Relaxed crystal structures

GaHf3N5 (I-4m2), relaxed in r2SCAN:
{"group": "I-4m2", "cell": {"a": 3.127, "c": 22.906}, "sites": [["Ga", "2a", 0, 0, 0], ["Hf", "2c", 0, 0.5, 0.25], ["Hf", "4f", 0, 0.5, 0.6328], ["N", "2d", 0, 0.5, 0.75], ["N", "4f", 0, 0.5, 0.1535], ["N", "4f", 0, 0.5, 0.5487]]}

GaHf3N5 (Pm), relaxed in r2SCAN:
{"group": "Pm", "cell": {"a": 5.585, "b": 3.209, "c": 12.851, "beta": 86.75}, "sites": [["N", "1a", 0, 0, 0], ["N", "1b", 0.5285, 0.5, -0.0029], ["Hf", "1b", 0.1788, 0.5, 0.0724], ["Hf", "1a", 0.6621, 0, 0.0914], ["N", "1a", 0.3099, 0, 0.169], ["N", "1b", 0.8545, 0.5, 0.1882], ["Hf", "1a", 0.0166, 0, 0.2809], ["N", "1b", 0.1689, 0.5, 0.3823], ["N", "1a", 0.7348, 0, 0.4101], ["Hf", "1a", 0.375, 0, 0.4633], ["Hf", "1b", 0.8469, 0.5, 0.4999], ["N", "1a", 0.0593, 0, 0.5885], ["N", "1b", 0.4876, 0.5, 0.5606], ["Hf", "1b", 0.2131, 0.5, 0.6774], ["N", "1a", 0.3599, 0, 0.7874], ["N", "1b", 0.8878, 0.5, 0.7942], ["Ga", "1a", 0.0144, 0, 0.8566], ["Ga", "1b", 0.5547, 0.5, 0.8458]]}

GaHf3N5 (P21/m), relaxed in r2SCAN:
{"group": "P2_1/m", "cell": {"a": 7.889, "b": 3.202, "c": 9.279, "beta": 104.23}, "sites": [["Ga", "2e", 0.8574, 0.75, 0.9326], ["Hf", "2e", 0.4559, 0.25, 0.8423], ["Hf", "2e", 0.0461, 0.25, 0.6749], ["Hf", "2e", 0.6633, 0.25, 0.4764], ["N", "2e", 0.9559, 0.25, 0.8685], ["N", "2e", 0.5004, 0.25, 0.626], ["N", "2e", 0.3811, 0.25, 0.0607], ["N", "2e", 0.754, 0.25, 0.2616], ["N", "2e", 0.132, 0.25, 0.4415]]}

GaN (Pnma), no spin, relaxed in r2SCAN:
{"group": "Pnma", "cell": {"a": 5.923, "b": 3.26, "c": 5.385}, "sites": [["Ga", "4c", 0.1691, 0.25, 0.5977], ["N", "4c", 0.8244, 0.25, 0.5981]]}

GaHf3N5 (C2/m), relaxed in r2SCAN:
{"group": "C2/m", "cell": {"a": 10.588, "b": 3.2, "c": 13.593, "beta": 99.27}, "sites": [["Ga", "4i", 0.3516, 0.5, 0.0384], ["Hf", "4i", 0.6001, 0, 0.1818], ["Hf", "4i", 0.888, 0, 0.3012], ["Hf", "4i", 0.1763, 0, 0.4074], ["N", "4i", 0.1609, 0.5, 0.0428], ["N", "4i", 0.4685, 0.5, 0.1588], ["N", "4i", 0.7429, 0.5, 0.2547], ["N", "4i", 0.0326, 0.5, 0.343], ["N", "4i", 0.3098, 0.5, 0.4357]]}

GaHf3N5 (Pm), relaxed in r2SCAN:
{"group": "Pm", "cell": {"a": 5.601, "b": 3.199, "c": 51.276, "beta": 90.17}, "sites": [["N", "1a", 0, 0, 0], ["N", "1b", 0.5303, 0.5, 1.0013], ["Hf", "1b", 0.1865, 0.5, 0.0187], ["Hf", "1a", 0.6747, 0, 0.0242], ["Hf", "1a", 0.0567, 0, 0.0716], ["N", "1b", 0.8829, 0.5, 0.0479], ["N", "1a", 0.3324, 0, 0.0431], ["N", "1b", 0.2217, 0.5, 0.0965], ["N", "1a", 0.7909, 0, 0.1033], ["Hf", "1a", 0.4418, 0, 0.1172], ["Hf", "1b", 0.9175, 0.5, 0.1261], ["Hf", "1b", 0.3059, 0.5, 0.1712], ["N", "1a", 0.1349, 0, 0.1484], ["N", "1b", 0.5664, 0.5, 0.1411], ["N", "1a", 0.4781, 0, 0.1962], ["N", "1b", 0.0435, 0.5, 0.2029], ["Hf", "1b", 0.6935, 0.5, 0.2169], ["Hf", "1a", 0.17, 0, 0.2259], ["Hf", "1a", 0.5599, 0, 0.2709], ["N", "1b", 0.3884, 0.5, 0.248], ["N", "1a", 0.8209, 0, 0.241], ["N", "1b", 0.7311, 0.5, 0.2959], ["N", "1a", 0.2968, 0, 0.3026], ["Hf", "1a", 0.9469, 0, 0.3166], ["Hf", "1b", 0.4233, 0.5, 0.3256], ["Hf", "1b", 0.813, 0.5, 0.3706], ["N", "1a", 0.6417, 0, 0.3477], ["N", "1b", 0.0741, 0.5, 0.3407], ["N", "1a", 0.9844, 0, 0.3956], ["N", "1b", 0.55, 0.5, 0.4023], ["Hf", "1b", 0.2001, 0.5, 0.4163], ["Hf", "1a", 0.6765, 0, 0.4253], ["Hf", "1a", 0.0663, 0, 0.4703], ["N", "1b", 0.8949, 0.5, 0.4474], ["N", "1a", 0.3273, 0, 0.4404], ["N", "1b", 0.2375, 0.5, 0.4953], ["N", "1a", 0.8032, 0, 0.502], ["Hf", "1a", 0.4533, 0, 0.516], ["Hf", "1b", 0.9297, 0.5, 0.525], ["Hf", "1b", 0.3192, 0.5, 0.57], ["N", "1a", 0.1481, 0, 0.5471], ["N", "1b", 0.5805, 0.5, 0.5401], ["N", "1a", 0.491, 0, 0.595], ["N", "1b", 0.0561, 0.5, 0.6016], ["Hf", "1b", 0.707, 0.5, 0.6156], ["Hf", "1a", 0.1838, 0, 0.6247], ["Hf", "1a", 0.5728, 0, 0.6695], ["N", "1b", 0.4007, 0.5, 0.6467], ["N", "1a", 0.8343, 0, 0.6398], ["N", "1b", 0.7456, 0.5, 0.6947], ["N", "1a", 0.3095, 0, 0.7014], ["Hf", "1a", 0.9591, 0, 0.7149], ["Hf", "1b", 0.437, 0.5, 0.7243], ["Hf", "1b", 0.8285, 0.5, 0.7683], ["N", "1a", 0.6587, 0, 0.7462], ["N", "1b", 0.0887, 0.5, 0.7397], ["N", "1a", 0.9945, 0, 0.7959], ["N", "1b", 0.5282, 0.5, 0.7992], ["Ga", "1a", 0.6689, 0, 0.8143], ["Ga", "1b", 0.1963, 0.5, 0.8099], ["N", "1a", 0.6833, 0, 0.851], ["N", "1b", 0.1831, 0.5, 0.848], ["Ga", "1a", 1.0189, 0, 0.8622], ["Ga", "1b", 0.5124, 0.5, 0.863], ["N", "1a", 1.0179, 0, 0.8998], ["N", "1b", 0.5139, 0.5, 0.9002], ["Ga", "1a", 0.6837, 0, 0.9129], ["Ga", "1b", 0.1845, 0.5, 0.9135], ["N", "1a", 0.6845, 0, 0.9502], ["N", "1b", 0.1875, 0.5, 0.9509], ["Ga", "1a", 0.0143, 0, 0.9634], ["Ga", "1b", 0.5231, 0.5, 0.964]]}

GaHf3N5 (Cmcm), relaxed in r2SCAN:
{"group": "Cmcm", "cell": {"a": 3.094, "b": 10.165, "c": 12.995}, "sites": [["Ga", "4a", 0, 0, 0], ["Hf", "8f", 0, 0.2664, 0.1098], ["Hf", "4c", 0, 0.5222, 0.25], ["N", "4c", 0, 0.1673, 0.25], ["N", "8f", 0, 0.3617, 0.5507], ["N", "8f", 0, 0.0859, 0.6452]]}

GaHf3N5 (C2/m), relaxed in r2SCAN:
{"group": "C2/m", "cell": {"a": 22.965, "b": 3.172, "c": 6.17, "beta": 97.74}, "sites": [["Ga", "4i", 0.0557, 0, 0.778], ["Hf", "4i", 0.0776, 0.5, 0.2887], ["Hf", "4i", 0.1916, 0, 0.0935], ["Hf", "4i", 0.1915, 0, 0.5975], ["N", "4i", 0.01, 0.5, 0.7547], ["N", "4i", 0.1019, 0, 0.0728], ["N", "4i", 0.1022, 0, 0.5301], ["N", "4i", 0.2014, 0.5, 0.3511], ["N", "4i", 0.2035, 0.5, 0.851]]}

GaHf3N5 (Imm2), relaxed in r2SCAN:
{"group": "Imm2", "cell": {"a": 3.211, "b": 15.677, "c": 13.43}, "sites": [["Ga", "4d", 0, 0.1015, 0.083], ["Ga", "2b", 0, 0.5, 0.7538], ["Hf", "2a", 0, 0, 0.6734], ["Hf", "4d", 0, 0.1952, 0.3289], ["Hf", "4d", 0, 0.211, 0.6502], ["Hf", "4d", 0, 0.4027, 0.9918], ["Hf", "4d", 0, 0.396, 0.3611], ["N", "2a", 0, 0, 0.8338], ["N", "2a", 0, 0, 0.1725], ["N", "2a", 0, 0, 0.5104], ["N", "4d", 0, 0.1978, 0.8233], ["N", "4d", 0, 0.2069, 0.17], ["N", "4d", 0, 0.1832, 0.4957], ["N", "4d", 0, 0.3933, 0.507], ["N", "4d", 0, 0.3934, 0.8354], ["N", "4d", 0, 0.4019, 0.1635]]}

GaHf3N5 (P21/m), relaxed in r2SCAN:
{"group": "P2_1/m", "cell": {"a": 10.733, "b": 3.205, "c": 26.602, "beta": 95.84}, "sites": [["Ga", "2e", 0.764, 0.75, 0.8815], ["Ga", "2e", 0.9401, 0.75, 0.9659], ["Ga", "2e", 0.9825, 0.75, 0.1299], ["Ga", "2e", 0.3668, 0.75, 0.1835], ["Hf", "2e", 0.5985, 0.25, 0.2483], ["Hf", "2e", 0.0427, 0.25, 0.448], ["Hf", "2e", 0.2273, 0.25, 0.5499], ["Hf", "2e", 0.4086, 0.25, 0.6513], ["Hf", "2e", 0.9515, 0.25, 0.6535], ["Hf", "2e", 0.1379, 0.25, 0.7525], ["Hf", "2e", 0.3289, 0.25, 0.8531], ["Hf", "2e", 0.5409, 0.25, 0.9474], ["Hf", "2e", 0.7448, 0.25, 0.0455], ["Hf", "2e", 0.1296, 0.25, 0.2396], ["Hf", "2e", 0.3173, 0.25, 0.3447], ["Hf", "2e", 0.4991, 0.25, 0.449], ["N", "2e", 0.4637, 0.25, 0.8009], ["N", "2e", 0.6753, 0.25, 0.8945], ["N", "2e", 0.8875, 0.25, -0.0031], ["N", "2e", 0.0591, 0.25, 0.1048], ["N", "2e", 0.2772, 0.25, 0.1938], ["N", "2e", 0.4913, 0.25, 0.3099], ["N", "2e", 0.6723, 0.25, 0.4033], ["N", "2e", 0.8724, 0.25, 0.4961], ["N", "2e", 0.0562, 0.25, 0.5893], ["N", "2e", 0.2964, 0.25, 0.7117], ["N", "2e", 0.9735, 0.25, 0.7972], ["N", "2e", 0.1872, 0.25, 0.907], ["N", "2e", 0.3797, 0.25, 0.0014], ["N", "2e", 0.5791, 0.25, 0.0947], ["N", "2e", 0.7615, 0.25, 0.1967], ["N", "2e", 0.9631, 0.25, 0.2905], ["N", "2e", 0.1462, 0.25, 0.384], ["N", "2e", 0.3996, 0.25, 0.5132], ["N", "2e", 0.585, 0.25, 0.6069], ["N", "2e", 0.7862, 0.25, 0.7022]]}

Hf3N4 (C2/m), no spin, relaxed in r2SCAN:
{"group": "C2/m", "cell": {"a": 10.579, "b": 3.201, "c": 5.631, "beta": 105.48}, "sites": [["Hf", "2a", 0, 0, 0], ["Hf", "4i", 0.2272, 0, 0.7262], ["N", "4i", 0.1201, 0.5, 0.8902], ["N", "4i", 0.1547, 0, 0.3401]]}
